Relaxed surfaces of Rb2LiAlAs2 (Ibam)

Miller indices refer to the conventional cell with roughly a = 6.2 Å, b = 15.3 Å, c = 6.2 Å. A slab's termination, or an adsorbate's site, needn't be the most stable one. Unless it was free, the lattice is the bulk crystal's, which may come from another functional.

A (010) slab (4 Al, 8 As, 4 Li and 8 Rb atoms), relaxed in r2SCAN+rVV10:
24
Lattice="6.2049 0 0 0 6.2495 0 0 0 28.93" pbc="T T F"
Rb 0 1.456 7.654
Rb 3.102 4.793 7.654
As 3.102 1.709 9.105
As 0 4.541 9.105
Li 1.551 0 10.48
Li 4.654 0 10.48
Al 1.551 3.125 10.479
Al 4.654 3.125 10.479
As 0 1.722 11.863
As 3.102 4.527 11.863
Rb 3.102 1.419 13.276
Rb 0 4.831 13.276
Rb 0 1.706 15.654
Rb 3.102 4.543 15.654
As 3.102 1.402 17.067
As 0 4.847 17.067
Al 1.551 0 18.451
Al 4.654 0 18.451
Li 1.551 3.125 18.45
Li 4.654 3.125 18.45
As 0 1.416 19.825
As 3.102 4.833 19.825
Rb 3.102 1.669 21.276
Rb 0 4.581 21.276

A (010) slab (6 Al, 12 As, 6 Li and 12 Rb atoms), relaxed in r2SCAN+rVV10 with the first 12 atoms held:
36
Lattice="6.2049 0 0 0 6.2495 0 0 0 36.5681" pbc="T T F"
Rb 0 1.709 15.588
Rb 3.102 4.54 15.588
As 3.102 1.412 16.939
As 0 4.838 16.939
Al 1.551 0 18.284
Al 4.654 0 18.284
Li 1.551 3.125 18.284
Li 4.654 3.125 18.284
As 0 1.412 19.629
As 3.102 4.838 19.629
Rb 3.102 1.709 20.98
Rb 0 4.54 20.98
Rb 0 1.463 7.581
Rb 3.102 4.787 7.581
As 3.102 1.71 9.026
As 0 4.54 9.026
Li 1.551 0 10.399
Li 4.654 0 10.399
Al 1.551 3.125 10.4
Al 4.654 3.125 10.4
As 0 1.721 11.783
As 3.102 4.528 11.783
Rb 3.102 1.418 13.189
Rb 0 4.831 13.189
Rb 0 1.418 23.379
Rb 3.102 4.831 23.379
As 3.102 1.721 24.785
As 0 4.528 24.785
Li 1.551 0 26.17
Li 4.654 0 26.17
Al 1.551 3.125 26.168
Al 4.654 3.125 26.168
As 0 1.71 27.542
As 3.102 4.54 27.542
Rb 3.102 1.463 28.987
Rb 0 4.787 28.987
